Relaxed crystal structures

Ca2ZrO4 (P4122), relaxed in r2SCAN:
{"group": "P4_122", "cell": {"a": 6.7, "c": 9.265}, "sites": [["Ca", "4a", 0, 0.2526, 0], ["Ca", "4c", 0.2519, 0.2519, 0.375], ["Zr", "4b", 0.5, 0.248, 0], ["O", "8d", 0.0409, 0.2734, 0.7469], ["O", "8d", 0.271, 0.4783, 0.9778]]}

Ca2TiO4 (P4122), relaxed in r2SCAN:
{"group": "P4_122", "cell": {"a": 6.582, "c": 8.727}, "sites": [["Ca", "4a", 0, 0.2706, 0], ["Ca", "4c", 0.2486, 0.2486, 0.375], ["Ti", "4b", 0.5, 0.2592, 0], ["O", "8d", 0.0616, 0.2849, 0.7346], ["O", "8d", 0.2819, 0.4795, 0.9755]]}
